Relaxed structures from a DFT study of these cases:
- the reaction Hf(CH3)3* + Cl* → Hf vacancy + HfCl(CH3)3(g) at a top Hf atom (originally bonded to 4 O and 3 Cl) on chlorinated monoclinic HfO2(-111), with 9.2 Cl per nm²
- the reaction Hf(CH3)2* + Cl* + CH4(g) → Hf(CH3)3* + HCl(g) at a top Hf atom (originally bonded to 4 O and 3 Cl) on chlorinated monoclinic HfO2(-111), with 9.2 Cl per nm²
- a top Hf atom (originally bonded to 4 O and 3 Cl) carrying 3 CH3 (the surface has 3 Cl fewer) on chlorinated monoclinic HfO2(-111), with 9.2 Cl per nm²
- a top Hf atom (originally bonded to 4 O and 3 Cl) carrying 2 CH3 (the surface has 2 Cl fewer) on chlorinated monoclinic HfO2(-111), with 9.2 Cl per nm²
- the reaction Hf* + 4 Cl* + 3 CH4(g) → Hf vacancy + HfCl(CH3)3(g) + 3 HCl(g) at a top Hf atom (originally bonded to 4 O and 3 Cl) on chlorinated monoclinic HfO2(-111), with 9.2 Cl per nm²
- the reaction Hf* + 4 Cl* → Hf vacancy + HfCl4(g) at a top Hf atom (originally bonded to 4 O and 3 Cl) on chlorinated monoclinic HfO2(-111), with 9.2 Cl per nm²

They can include metastable forms and reference structures, such as a clean host or a free molecule. Learned potentials proposed many of the starting structures, and made any amorphous part.

A slab (C3Cl21H9Hf36O60), relaxed in r2SCAN+rVV10 with the first 42 atoms held:
129
Lattice="11.8704 0 0 -4.9449 11.0328 0 0 0 30" pbc="T T F"
Cl 4.511 2.11 6
Cl -1.092 5.788 6.001
Cl 5.171 9.465 6
Cl -0.351 2.509 6.469
Cl 5.913 6.187 6.468
Cl 0.31 9.863 6.469
Cl 7.944 3.608 6.684
Cl 2.34 7.286 6.684
Cl -3.265 10.963 6.684
Cl 7.888 0.628 6.99
Cl 2.283 4.305 6.99
Cl -3.322 7.982 6.99
O 10.39 0.469 8.192
Hf 9.594 2.335 8.177
O 4.785 4.146 8.191
Hf 3.989 6.012 8.177
O -0.821 7.824 8.192
Hf -1.616 9.69 8.177
Hf 3.752 2.41 8.281
Hf -1.853 6.087 8.281
Hf 4.413 9.765 8.281
O 4.139 0.48 8.472
O -1.466 4.158 8.473
O 4.799 7.835 8.473
Hf 6.124 0.074 8.667
Hf 0.519 3.752 8.666
Hf 6.784 7.429 8.666
O 1.78 2.051 8.759
O 8.045 5.729 8.76
O 2.44 9.406 8.759
Hf 0.452 0.42 8.874
Hf 6.717 4.098 8.874
Hf 1.112 7.775 8.874
O 5.896 2.092 9.122
O 0.29 5.77 9.121
O 6.556 9.447 9.121
O -0.585 2.196 9.509
O 5.681 5.873 9.509
O 0.076 9.551 9.509
O 8.383 2.891 9.671
O 2.777 6.569 9.671
O -2.828 10.246 9.671
O 3.756 2.922 10.394
O -1.841 6.595 10.396
O 4.423 10.287 10.388
O 6.619 0.191 10.749
O 7.294 7.549 10.739
O 1.021 3.871 10.752
O 0.23 0.29 10.991
O 6.496 3.96 10.985
O 0.886 7.646 10.984
Hf 5.434 2.032 11.278
Hf -0.154 5.712 11.291
Hf 6.097 9.376 11.279
O 4.85 7.764 11.404
O 4.186 0.408 11.463
O -1.41 4.088 11.456
Hf -0.272 2.317 11.626
Hf 5.993 5.989 11.607
Hf 0.38 9.669 11.626
Hf 8.53 3.48 11.676
Hf 2.923 7.156 11.661
Hf -2.689 10.829 11.678
O 9.676 1.687 11.846
O 4.071 5.365 11.823
O -1.547 9.046 11.835
Hf 8.426 0.058 11.975
Hf 2.818 3.755 11.992
Hf -2.789 7.413 11.983
O 1.755 1.827 12.307
O 8.02 5.493 12.295
O 2.408 9.181 12.29
O 7.238 1.903 12.519
O 1.65 5.603 12.521
O -3.989 9.262 12.523
O 4.501 2.837 12.885
O -1.103 6.526 12.893
O 5.14 10.158 12.895
O -0.121 2.916 13.647
O 6.138 6.612 13.574
O 3.3 7.294 13.717
O 0.524 10.241 13.653
O 8.845 3.585 13.76
O -2.4 10.931 13.767
O -3.249 7.355 14.138
O 3.045 11.022 14.147
O 2.402 3.704 14.17
Hf 1.542 1.69 14.418
Hf 7.76 5.397 14.425
Hf 2.227 9.027 14.406
O 0.188 0.076 14.522
O 6.481 3.728 14.524
O 0.894 7.426 14.521
Hf 7.745 2.02 14.563
Hf 2.223 5.756 14.62
Hf -3.563 9.363 14.587
O 9.723 1.611 14.839
O 4.205 5.294 14.82
O -1.548 8.965 14.84
Hf 4.509 3.35 14.961
Hf -1.104 7.043 14.966
Hf 5.154 10.694 14.979
O 3.449 1.621 15.138
Hf -1.366 3.455 15.13
O -2.169 5.318 15.128
Hf 4.974 7.143 15.13
Hf -0.728 10.777 15.13
O 4.091 8.98 15.247
Cl 5.997 1.427 16.233
Cl 0.384 5.184 16.245
C 6.684 8.816 16.219
C 6.649 5.934 16.461
Cl 0.336 2.212 16.611
H 7.621 8.355 16.592
Cl 0.952 9.508 16.615
H 6.573 4.87 16.692
C 3.045 6.832 16.668
H 6.686 9.794 16.725
Cl 8.603 3.24 16.839
Cl -2.639 10.62 16.837
H 7.621 6.271 16.859
H 5.952 8.33 16.875
H 2.392 7.607 17.062
H 2.775 5.893 17.164
H 5.96 6.342 17.218
H 3.999 7.044 17.197
Cl 3.951 3.663 17.33
Cl -1.838 7.326 17.304
Cl 4.564 11.018 17.333

A slab (C3Cl21H9Hf36O60), relaxed in r2SCAN+rVV10 with the first 42 atoms held:
129
Lattice="11.8704 0 0 -4.9449 11.0328 0 0 0 30" pbc="T T F"
Cl 4.511 2.11 6
Cl -1.092 5.788 6.001
Cl 5.171 9.465 6
Cl -0.351 2.509 6.469
Cl 5.913 6.187 6.468
Cl 0.31 9.863 6.469
Cl 7.944 3.608 6.684
Cl 2.34 7.286 6.684
Cl -3.265 10.963 6.684
Cl 7.888 0.628 6.99
Cl 2.283 4.305 6.99
Cl -3.322 7.982 6.99
O 10.39 0.469 8.192
Hf 9.594 2.335 8.177
O 4.785 4.146 8.191
Hf 3.989 6.012 8.177
O -0.821 7.824 8.192
Hf -1.616 9.69 8.177
Hf 3.752 2.41 8.281
Hf -1.853 6.087 8.281
Hf 4.413 9.765 8.281
O 4.139 0.48 8.472
O -1.466 4.158 8.473
O 4.799 7.835 8.473
Hf 6.124 0.074 8.667
Hf 0.519 3.752 8.666
Hf 6.784 7.429 8.666
O 1.78 2.051 8.759
O 8.045 5.729 8.76
O 2.44 9.406 8.759
Hf 0.452 0.42 8.874
Hf 6.717 4.098 8.874
Hf 1.112 7.775 8.874
O 5.896 2.092 9.122
O 0.29 5.77 9.121
O 6.556 9.447 9.121
O -0.585 2.196 9.509
O 5.681 5.873 9.509
O 0.076 9.551 9.509
O 8.383 2.891 9.671
O 2.777 6.569 9.671
O -2.828 10.246 9.671
O 3.756 2.923 10.394
O -1.84 6.596 10.396
O 4.423 10.287 10.388
O 6.62 0.191 10.749
O 7.294 7.549 10.739
O 1.021 3.871 10.752
O 0.23 0.29 10.991
O 6.496 3.96 10.985
O 0.885 7.646 10.984
Hf 5.434 2.032 11.277
Hf -0.154 5.711 11.291
Hf 6.097 9.376 11.28
O 4.85 7.764 11.405
O 4.186 0.408 11.463
O -1.411 4.088 11.455
Hf -0.272 2.317 11.626
Hf 5.993 5.989 11.607
Hf 0.38 9.669 11.626
Hf 8.53 3.481 11.676
Hf 2.923 7.155 11.661
Hf -2.689 10.83 11.678
O 9.677 1.686 11.846
O 4.071 5.365 11.824
O -1.547 9.046 11.836
Hf 8.426 0.058 11.975
Hf 2.818 3.755 11.992
Hf -2.79 7.413 11.983
O 1.755 1.827 12.308
O 8.019 5.494 12.296
O 2.409 9.181 12.29
O 7.239 1.904 12.518
O 1.651 5.602 12.521
O -3.989 9.262 12.523
O 4.501 2.837 12.884
O -1.104 6.525 12.893
O 5.141 10.158 12.895
O -0.121 2.915 13.648
O 6.137 6.612 13.575
O 3.3 7.293 13.717
O 0.524 10.242 13.653
O 8.846 3.586 13.76
O -2.4 10.931 13.767
O -3.249 7.355 14.138
O 3.046 11.023 14.146
O 2.402 3.705 14.171
Hf 1.542 1.69 14.418
Hf 7.76 5.398 14.426
Hf 2.226 9.026 14.405
O 0.188 0.076 14.524
O 6.482 3.729 14.522
O 0.892 7.427 14.515
Hf 7.745 2.021 14.561
Hf 2.223 5.757 14.62
Hf -3.563 9.363 14.587
O 9.723 1.611 14.841
O 4.205 5.293 14.822
O -1.548 8.965 14.84
Hf 4.51 3.35 14.961
Hf -1.104 7.044 14.967
Hf 5.154 10.695 14.98
O 3.449 1.622 15.139
Hf -1.366 3.456 15.131
O -2.17 5.319 15.133
Hf 4.973 7.143 15.13
Hf -0.728 10.777 15.129
O 4.091 8.98 15.245
Cl 5.998 1.427 16.23
Cl 0.389 5.188 16.248
C 6.684 8.815 16.218
C 6.639 5.934 16.463
Cl 0.336 2.213 16.611
H 7.63 8.366 16.585
Cl 0.954 9.51 16.615
H 6.61 4.864 16.684
C 3.035 6.832 16.668
H 6.672 9.789 16.73
Cl 8.604 3.238 16.841
Cl -2.64 10.621 16.837
H 7.567 6.317 16.914
H 5.968 8.309 16.877
H 2.31 7.548 17.049
H 2.847 5.875 17.168
H 5.876 6.282 17.18
H 3.957 7.159 17.194
Cl 3.959 3.655 17.333
Cl -1.836 7.328 17.305
Cl 4.564 11.018 17.334

A slab (C3Cl21H9Hf36O60), relaxed in r2SCAN+rVV10 with the first 42 atoms held:
129
Lattice="11.8704 0 0 -4.9449 11.0328 0 0 0 30" pbc="T T F"
Cl 4.511 2.11 6
Cl -1.092 5.788 6.001
Cl 5.171 9.465 6
Cl -0.351 2.509 6.469
Cl 5.913 6.187 6.468
Cl 0.31 9.863 6.469
Cl 7.944 3.608 6.684
Cl 2.34 7.286 6.684
Cl -3.265 10.963 6.684
Cl 7.888 0.628 6.99
Cl 2.283 4.305 6.99
Cl -3.322 7.982 6.99
O 10.39 0.469 8.192
Hf 9.594 2.335 8.177
O 4.785 4.146 8.191
Hf 3.989 6.012 8.177
O -0.821 7.824 8.192
Hf -1.616 9.69 8.177
Hf 3.752 2.41 8.281
Hf -1.853 6.087 8.281
Hf 4.413 9.765 8.281
O 4.139 0.48 8.472
O -1.466 4.158 8.473
O 4.799 7.835 8.473
Hf 6.124 0.074 8.667
Hf 0.519 3.752 8.666
Hf 6.784 7.429 8.666
O 1.78 2.051 8.759
O 8.045 5.729 8.76
O 2.44 9.406 8.759
Hf 0.452 0.42 8.874
Hf 6.717 4.098 8.874
Hf 1.112 7.775 8.874
O 5.896 2.092 9.122
O 0.29 5.77 9.121
O 6.556 9.447 9.121
O -0.585 2.196 9.509
O 5.681 5.873 9.509
O 0.076 9.551 9.509
O 8.383 2.891 9.671
O 2.777 6.569 9.671
O -2.828 10.246 9.671
O 3.756 2.923 10.394
O -1.841 6.596 10.396
O 4.423 10.287 10.388
O 6.62 0.191 10.749
O 7.294 7.549 10.739
O 1.021 3.871 10.752
O 0.23 0.29 10.991
O 6.496 3.96 10.985
O 0.886 7.646 10.984
Hf 5.434 2.032 11.277
Hf -0.154 5.712 11.291
Hf 6.098 9.376 11.28
O 4.85 7.764 11.404
O 4.186 0.408 11.462
O -1.411 4.088 11.455
Hf -0.272 2.317 11.625
Hf 5.993 5.989 11.607
Hf 0.381 9.669 11.626
Hf 8.53 3.481 11.676
Hf 2.923 7.156 11.66
Hf -2.689 10.83 11.678
O 9.677 1.687 11.845
O 4.071 5.365 11.822
O -1.547 9.046 11.835
Hf 8.426 0.058 11.975
Hf 2.818 3.754 11.992
Hf -2.789 7.413 11.983
O 1.756 1.827 12.307
O 8.019 5.493 12.296
O 2.409 9.181 12.291
O 7.239 1.903 12.519
O 1.65 5.602 12.52
O -3.988 9.263 12.523
O 4.5 2.836 12.885
O -1.103 6.525 12.893
O 5.141 10.158 12.895
O -0.121 2.916 13.647
O 6.137 6.611 13.574
O 3.3 7.293 13.716
O 0.525 10.241 13.653
O 8.846 3.586 13.76
O -2.398 10.933 13.768
O -3.249 7.355 14.138
O 3.046 11.022 14.147
O 2.402 3.704 14.171
Hf 1.542 1.69 14.418
Hf 7.76 5.397 14.425
Hf 2.228 9.026 14.406
O 0.189 0.077 14.521
O 6.481 3.729 14.523
O 0.893 7.426 14.517
Hf 7.745 2.02 14.562
Hf 2.222 5.756 14.618
Hf -3.563 9.364 14.587
O 9.723 1.611 14.84
O 4.204 5.293 14.82
O -1.548 8.965 14.84
Hf 4.51 3.35 14.962
Hf -1.103 7.044 14.967
Hf 5.155 10.694 14.981
O 3.448 1.623 15.142
Hf -1.367 3.455 15.131
O -2.169 5.319 15.129
Hf 4.973 7.141 15.13
Hf -0.728 10.778 15.129
O 4.093 8.979 15.245
Cl 5.998 1.426 16.23
Cl 0.386 5.183 16.245
C 6.688 8.823 16.221
C 6.641 5.94 16.459
Cl 0.335 2.21 16.611
H 7.625 8.361 16.593
Cl 0.954 9.508 16.615
H 6.578 4.873 16.686
C 3.039 6.829 16.666
H 6.689 9.797 16.733
Cl 8.6 3.242 16.838
Cl -2.636 10.618 16.839
H 7.604 6.289 16.869
H 5.956 8.33 16.871
H 2.358 7.578 17.061
H 2.804 5.878 17.157
H 5.936 6.332 17.208
H 3.986 7.08 17.192
Cl 3.967 3.662 17.334
Cl -1.836 7.325 17.305
Cl 4.561 11.019 17.333

A slab (C3Cl21H9Hf36O60), relaxed in r2SCAN+rVV10 with the first 42 atoms held:
129
Lattice="11.8704 0 0 -4.9449 11.0328 0 0 0 30" pbc="T T F"
Cl 4.511 2.11 6
Cl -1.092 5.788 6.001
Cl 5.171 9.465 6
Cl -0.351 2.509 6.469
Cl 5.913 6.187 6.468
Cl 0.31 9.863 6.469
Cl 7.944 3.608 6.684
Cl 2.34 7.286 6.684
Cl -3.265 10.963 6.684
Cl 7.888 0.628 6.99
Cl 2.283 4.305 6.99
Cl -3.322 7.982 6.99
O 10.39 0.469 8.192
Hf 9.594 2.335 8.177
O 4.785 4.146 8.191
Hf 3.989 6.012 8.177
O -0.821 7.824 8.192
Hf -1.616 9.69 8.177
Hf 3.752 2.41 8.281
Hf -1.853 6.087 8.281
Hf 4.413 9.765 8.281
O 4.139 0.48 8.472
O -1.466 4.158 8.473
O 4.799 7.835 8.473
Hf 6.124 0.074 8.667
Hf 0.519 3.752 8.666
Hf 6.784 7.429 8.666
O 1.78 2.051 8.759
O 8.045 5.729 8.76
O 2.44 9.406 8.759
Hf 0.452 0.42 8.874
Hf 6.717 4.098 8.874
Hf 1.112 7.775 8.874
O 5.896 2.092 9.122
O 0.29 5.77 9.121
O 6.556 9.447 9.121
O -0.585 2.196 9.509
O 5.681 5.873 9.509
O 0.076 9.551 9.509
O 8.383 2.891 9.671
O 2.777 6.569 9.671
O -2.828 10.246 9.671
O 3.756 2.923 10.394
O -1.841 6.595 10.396
O 4.423 10.287 10.388
O 6.619 0.191 10.749
O 7.294 7.549 10.739
O 1.021 3.871 10.752
O 0.23 0.29 10.991
O 6.496 3.96 10.985
O 0.885 7.646 10.984
Hf 5.434 2.032 11.277
Hf -0.154 5.711 11.291
Hf 6.097 9.376 11.28
O 4.85 7.764 11.404
O 4.186 0.408 11.462
O -1.411 4.087 11.455
Hf -0.272 2.317 11.626
Hf 5.993 5.989 11.607
Hf 0.38 9.669 11.625
Hf 8.53 3.481 11.676
Hf 2.923 7.155 11.66
Hf -2.689 10.83 11.678
O 9.677 1.686 11.845
O 4.071 5.365 11.823
O -1.547 9.045 11.835
Hf 8.426 0.058 11.975
Hf 2.818 3.754 11.992
Hf -2.79 7.412 11.983
O 1.755 1.827 12.308
O 8.018 5.493 12.296
O 2.408 9.181 12.29
O 7.239 1.904 12.518
O 1.651 5.602 12.521
O -3.989 9.262 12.523
O 4.5 2.836 12.884
O -1.104 6.523 12.894
O 5.141 10.158 12.895
O -0.121 2.915 13.648
O 6.137 6.612 13.575
O 3.3 7.293 13.717
O 0.524 10.242 13.652
O 8.846 3.586 13.761
O -2.4 10.932 13.767
O -3.249 7.355 14.138
O 3.045 11.023 14.146
O 2.402 3.704 14.171
Hf 1.542 1.69 14.418
Hf 7.76 5.398 14.426
Hf 2.226 9.026 14.405
O 0.188 0.075 14.524
O 6.482 3.728 14.522
O 0.892 7.427 14.514
Hf 7.745 2.021 14.562
Hf 2.223 5.757 14.619
Hf -3.563 9.363 14.586
O 9.723 1.611 14.84
O 4.205 5.293 14.822
O -1.548 8.965 14.84
Hf 4.51 3.35 14.962
Hf -1.104 7.044 14.967
Hf 5.154 10.694 14.98
O 3.449 1.622 15.14
Hf -1.366 3.456 15.132
O -2.171 5.319 15.134
Hf 4.973 7.143 15.13
Hf -0.728 10.777 15.129
O 4.091 8.98 15.244
Cl 5.999 1.426 16.23
Cl 0.389 5.187 16.247
C 6.683 8.815 16.218
C 6.64 5.934 16.463
Cl 0.336 2.212 16.611
H 7.631 8.37 16.585
Cl 0.954 9.51 16.615
H 6.621 4.863 16.681
C 3.034 6.832 16.667
H 6.667 9.788 16.731
Cl 8.605 3.236 16.842
Cl -2.64 10.619 16.837
H 7.563 6.324 16.918
H 5.97 8.304 16.877
H 2.308 7.549 17.046
H 2.843 5.875 17.165
H 5.87 6.271 17.177
H 3.955 7.156 17.197
Cl 3.961 3.655 17.334
Cl -1.835 7.328 17.306
Cl 4.562 11.018 17.334

A slab (C3Cl21H9Hf36O60), relaxed in r2SCAN+rVV10 with the first 42 atoms held:
129
Lattice="11.8704 0 0 -4.9449 11.0328 0 0 0 30" pbc="T T F"
Cl 4.511 2.11 6
Cl -1.092 5.788 6.001
Cl 5.171 9.465 6
Cl -0.351 2.509 6.469
Cl 5.913 6.187 6.468
Cl 0.31 9.863 6.469
Cl 7.944 3.608 6.684
Cl 2.34 7.286 6.684
Cl -3.265 10.963 6.684
Cl 7.888 0.628 6.99
Cl 2.283 4.305 6.99
Cl -3.322 7.982 6.99
O 10.39 0.469 8.192
Hf 9.594 2.335 8.177
O 4.785 4.146 8.191
Hf 3.989 6.012 8.177
O -0.821 7.824 8.192
Hf -1.616 9.69 8.177
Hf 3.752 2.41 8.281
Hf -1.853 6.087 8.281
Hf 4.413 9.765 8.281
O 4.139 0.48 8.472
O -1.466 4.158 8.473
O 4.799 7.835 8.473
Hf 6.124 0.074 8.667
Hf 0.519 3.752 8.666
Hf 6.784 7.429 8.666
O 1.78 2.051 8.759
O 8.045 5.729 8.76
O 2.44 9.406 8.759
Hf 0.452 0.42 8.874
Hf 6.717 4.098 8.874
Hf 1.112 7.775 8.874
O 5.896 2.092 9.122
O 0.29 5.77 9.121
O 6.556 9.447 9.121
O -0.585 2.196 9.509
O 5.681 5.873 9.509
O 0.076 9.551 9.509
O 8.383 2.891 9.671
O 2.777 6.569 9.671
O -2.828 10.246 9.671
O 3.766 2.914 10.366
O -1.866 6.606 10.394
O 4.442 10.279 10.416
O 6.638 0.195 10.745
O 1.002 3.863 10.734
O 7.276 7.548 10.765
O 0.231 0.283 10.998
O 6.491 3.966 10.966
O 0.886 7.652 10.999
Hf 5.468 2.002 11.23
Hf -0.196 5.716 11.286
Hf 6.098 9.38 11.317
O 4.84 7.752 11.422
O 4.205 0.415 11.47
O -1.419 4.079 11.476
Hf 5.962 5.975 11.545
Hf -0.275 2.301 11.628
Hf 0.4 9.667 11.644
Hf 8.526 3.454 11.675
Hf 2.904 7.178 11.733
Hf -2.681 10.835 11.686
O 9.672 1.681 11.847
O 4.05 5.363 11.834
O -1.541 9.059 11.824
Hf 2.777 3.768 11.924
Hf 8.424 0.06 12.008
Hf -2.77 7.454 12.006
O 1.761 1.835 12.299
O 7.964 5.502 12.319
O 2.444 9.198 12.295
O 7.236 1.951 12.506
O 1.573 5.585 12.494
O -3.952 9.291 12.556
O 4.512 2.851 12.803
O -1.134 6.521 12.897
O 5.158 10.137 12.953
O -0.173 2.77 13.649
O 0.507 10.13 13.637
O 8.888 3.588 13.784
O 3.057 7.245 13.792
O -2.338 11.014 13.791
O 2.518 3.756 14.04
Cl 5.78 6.668 13.975
O 8.027 0.025 14.125
O -3.214 7.337 14.15
Hf 1.498 1.695 14.429
Hf 7.88 5.348 14.378
Hf 2.202 9.029 14.456
O 0.222 0.079 14.649
O 6.481 3.896 14.615
Hf 1.907 5.722 14.575
Hf 7.644 2.02 14.652
Hf 4.553 3.173 14.745
Hf -3.432 9.379 14.663
O 0.859 7.519 14.856
O -1.473 8.969 14.925
O 5.72 1.484 15.037
O 0.073 5.107 15.032
Hf 5.121 10.688 15.035
O 9.706 1.599 15.108
Hf -1.325 3.547 15.148
Hf -1.108 6.956 15.082
Hf -0.663 10.928 15.133
O 3.301 1.743 15.411
O -2.369 5.292 15.496
O 3.822 9.174 15.663
Cl 3.843 5.064 16.228
Cl 6.718 8.545 16.196
Cl 0.497 2.633 16.643
Cl 1.029 10.034 16.674
Cl 8.152 3.035 16.92
Cl -2.613 10.57 16.875
H 11.255 0.355 17.016
C 5.355 11.007 17.408
Cl -1.194 7.193 17.451
H 9.757 0.849 17.768
Cl 2.358 7.289 17.781
Hf 4.001 9.05 17.77
H 5.739 10.482 18.302
H 5.595 6.902 18.563
H 7.645 0.277 18.885
C 5.41 7.893 18.991
H 6.382 8.337 19.219
C 3.022 10.332 19.252
H 2.154 9.839 19.699
H 4.882 7.732 19.942
H 3.751 10.509 20.055

A slab (C3Cl21H9Hf36O60), relaxed in r2SCAN+rVV10 with the first 42 atoms held:
129
Lattice="11.8704 0 0 -4.9449 11.0328 0 0 0 30" pbc="T T F"
Cl 4.511 2.11 6
Cl -1.092 5.788 6.001
Cl 5.171 9.465 6
Cl -0.351 2.509 6.469
Cl 5.913 6.187 6.468
Cl 0.31 9.863 6.469
Cl 7.944 3.608 6.684
Cl 2.34 7.286 6.684
Cl -3.265 10.963 6.684
Cl 7.888 0.628 6.99
Cl 2.283 4.305 6.99
Cl -3.322 7.982 6.99
O 10.39 0.469 8.192
Hf 9.594 2.335 8.177
O 4.785 4.146 8.191
Hf 3.989 6.012 8.177
O -0.821 7.824 8.192
Hf -1.616 9.69 8.177
Hf 3.752 2.41 8.281
Hf -1.853 6.087 8.281
Hf 4.413 9.765 8.281
O 4.139 0.48 8.472
O -1.466 4.158 8.473
O 4.799 7.835 8.473
Hf 6.124 0.074 8.667
Hf 0.519 3.752 8.666
Hf 6.784 7.429 8.666
O 1.78 2.051 8.759
O 8.045 5.729 8.76
O 2.44 9.406 8.759
Hf 0.452 0.42 8.874
Hf 6.717 4.098 8.874
Hf 1.112 7.775 8.874
O 5.896 2.092 9.122
O 0.29 5.77 9.121
O 6.556 9.447 9.121
O -0.585 2.196 9.509
O 5.681 5.873 9.509
O 0.076 9.551 9.509
O 8.383 2.891 9.671
O 2.777 6.569 9.671
O -2.828 10.246 9.671
O 3.768 2.907 10.371
O -1.869 6.604 10.393
O 4.442 10.276 10.417
O 6.639 0.196 10.746
O 1.003 3.86 10.733
O 7.275 7.551 10.763
O 0.23 0.282 10.998
O 6.491 3.964 10.967
O 0.885 7.652 10.998
Hf 5.469 2.002 11.233
Hf -0.199 5.715 11.28
Hf 6.104 9.378 11.311
O 4.842 7.753 11.424
O 4.209 0.414 11.479
O -1.419 4.079 11.477
Hf 5.961 5.974 11.543
Hf -0.274 2.3 11.634
Hf 8.528 3.455 11.674
Hf 2.905 7.182 11.729
Hf 0.401 9.665 11.651
Hf -2.68 10.836 11.691
O 9.669 1.679 11.838
O 4.046 5.362 11.827
O -1.54 9.059 11.824
Hf 2.779 3.76 11.924
Hf 8.42 0.057 12.006
Hf -2.77 7.455 12.007
O 1.764 1.832 12.301
O 7.957 5.506 12.316
O 2.444 9.197 12.292
O 7.236 1.947 12.511
O 1.573 5.582 12.48
O -3.952 9.291 12.553
O 4.527 2.858 12.817
O -1.124 6.529 12.895
O 5.155 10.129 12.956
O -0.164 2.774 13.646
O 0.505 10.111 13.649
O 8.872 3.6 13.775
O 3.047 7.248 13.788
O -2.331 11.014 13.797
O 2.525 3.752 14.038
Cl 5.761 6.641 13.976
O -3.216 7.335 14.14
O 3.065 11.031 14.125
Hf 1.488 1.687 14.441
Hf 7.874 5.348 14.379
Hf 1.887 5.708 14.543
Hf 2.208 9.025 14.472
O 0.218 0.07 14.637
Hf 7.646 2.011 14.641
O 6.484 3.891 14.676
Hf -3.433 9.375 14.668
Hf 4.549 3.178 14.76
O 0.87 7.507 14.902
O -1.472 8.962 14.928
O 9.712 1.581 14.975
O 0.062 5.097 15.028
Hf 5.121 10.672 15.005
O 5.719 1.477 15.052
Hf -1.113 6.951 15.081
Hf -0.667 10.922 15.145
Hf -1.342 3.533 15.155
O 3.301 1.747 15.418
O -2.372 5.298 15.486
O 3.793 9.183 15.742
Cl 3.783 5.118 16.235
Cl 6.709 8.539 16.163
Cl 0.463 2.591 16.638
Cl 1.027 9.997 16.703
Cl 8.306 3.013 16.887
Cl -2.614 10.569 16.869
H 1.702 6.918 17.169
Cl 10.22 0.069 17.493
Cl -1.233 7.189 17.453
Hf 3.808 8.893 17.874
C 2.283 7.287 18.019
H 2.737 6.418 18.509
H 5.647 6.851 18.494
H 1.522 7.673 18.707
C 5.34 7.789 18.97
H 7.574 0.126 19.102
H 6.244 8.367 19.182
C 2.971 10.178 19.442
H 4.878 7.527 19.932
H 2.155 9.705 19.995
H 3.792 10.358 20.151

A slab (C3Cl21H9Hf36O60), relaxed in r2SCAN+rVV10 with the first 42 atoms held:
129
Lattice="11.8704 0 0 -4.9449 11.0328 0 0 0 30" pbc="T T F"
Cl 4.511 2.11 6
Cl -1.092 5.788 6.001
Cl 5.171 9.465 6
Cl -0.351 2.509 6.469
Cl 5.913 6.187 6.468
Cl 0.31 9.863 6.469
Cl 7.944 3.608 6.684
Cl 2.34 7.286 6.684
Cl -3.265 10.963 6.684
Cl 7.888 0.628 6.99
Cl 2.283 4.305 6.99
Cl -3.322 7.982 6.99
O 10.39 0.469 8.192
Hf 9.594 2.335 8.177
O 4.785 4.146 8.191
Hf 3.989 6.012 8.177
O -0.821 7.824 8.192
Hf -1.616 9.69 8.177
Hf 3.752 2.41 8.281
Hf -1.853 6.087 8.281
Hf 4.413 9.765 8.281
O 4.139 0.48 8.472
O -1.466 4.158 8.473
O 4.799 7.835 8.473
Hf 6.124 0.074 8.667
Hf 0.519 3.752 8.666
Hf 6.784 7.429 8.666
O 1.78 2.051 8.759
O 8.045 5.729 8.76
O 2.44 9.406 8.759
Hf 0.452 0.42 8.874
Hf 6.717 4.098 8.874
Hf 1.112 7.775 8.874
O 5.896 2.092 9.122
O 0.29 5.77 9.121
O 6.556 9.447 9.121
O -0.585 2.196 9.509
O 5.681 5.873 9.509
O 0.076 9.551 9.509
O 8.383 2.891 9.671
O 2.777 6.569 9.671
O -2.828 10.246 9.671
O 3.768 2.907 10.371
O -1.869 6.604 10.394
O 4.443 10.276 10.417
O 6.639 0.197 10.746
O 1.003 3.86 10.733
O 7.275 7.55 10.763
O 0.23 0.282 10.999
O 6.491 3.964 10.967
O 0.886 7.652 10.997
Hf 5.469 2.002 11.233
Hf -0.199 5.715 11.28
Hf 6.103 9.378 11.312
O 4.842 7.753 11.424
O 4.209 0.414 11.48
O -1.419 4.079 11.477
Hf 5.961 5.974 11.543
Hf -0.274 2.3 11.634
Hf 8.528 3.455 11.674
Hf 2.905 7.182 11.728
Hf 0.401 9.665 11.651
Hf -2.68 10.835 11.691
O 9.669 1.679 11.837
O 4.046 5.362 11.826
O -1.54 9.059 11.823
Hf 2.779 3.76 11.924
Hf 8.421 0.056 12.007
Hf -2.77 7.455 12.008
O 1.765 1.831 12.301
O 7.957 5.505 12.316
O 2.444 9.197 12.292
O 7.236 1.947 12.512
O 1.573 5.582 12.48
O -3.952 9.29 12.554
O 4.528 2.859 12.817
O -1.123 6.53 12.895
O 5.155 10.129 12.957
O -0.164 2.774 13.646
O 0.504 10.108 13.65
O 8.871 3.6 13.776
O 3.047 7.249 13.788
O -2.331 11.013 13.797
O 2.525 3.752 14.038
Cl 5.759 6.638 13.976
O -3.216 7.334 14.14
O 3.064 11.031 14.126
Hf 1.488 1.687 14.441
Hf 7.874 5.347 14.379
Hf 1.886 5.708 14.542
Hf 2.207 9.025 14.472
O 0.218 0.07 14.636
Hf 7.646 2.01 14.642
O 6.484 3.89 14.682
Hf -3.434 9.374 14.669
Hf 4.548 3.178 14.761
O 0.871 7.506 14.908
O -1.472 8.961 14.928
O 9.713 1.581 14.971
O 0.061 5.096 15.026
Hf 5.122 10.672 15.008
O 5.718 1.476 15.052
Hf -1.112 6.95 15.082
Hf -0.668 10.921 15.144
Hf -1.342 3.533 15.155
O 3.301 1.747 15.418
O -2.373 5.297 15.487
O 3.788 9.188 15.749
Cl 3.776 5.121 16.237
Cl 6.708 8.536 16.16
Cl 0.465 2.594 16.637
Cl 1.022 9.994 16.705
Cl 8.31 3.009 16.888
Cl -2.616 10.569 16.868
H 1.696 6.924 17.2
Cl 10.238 0.071 17.489
Cl -1.235 7.186 17.454
Hf 3.788 8.914 17.88
C 2.287 7.29 18.044
H 2.752 6.421 18.523
H 5.619 6.884 18.529
H 1.534 7.671 18.745
C 5.329 7.835 18.989
H 7.603 0.192 19.056
H 6.241 8.409 19.176
C 2.94 10.232 19.415
H 2.08 9.8 19.934
H 4.877 7.597 19.962
H 3.736 10.379 20.158
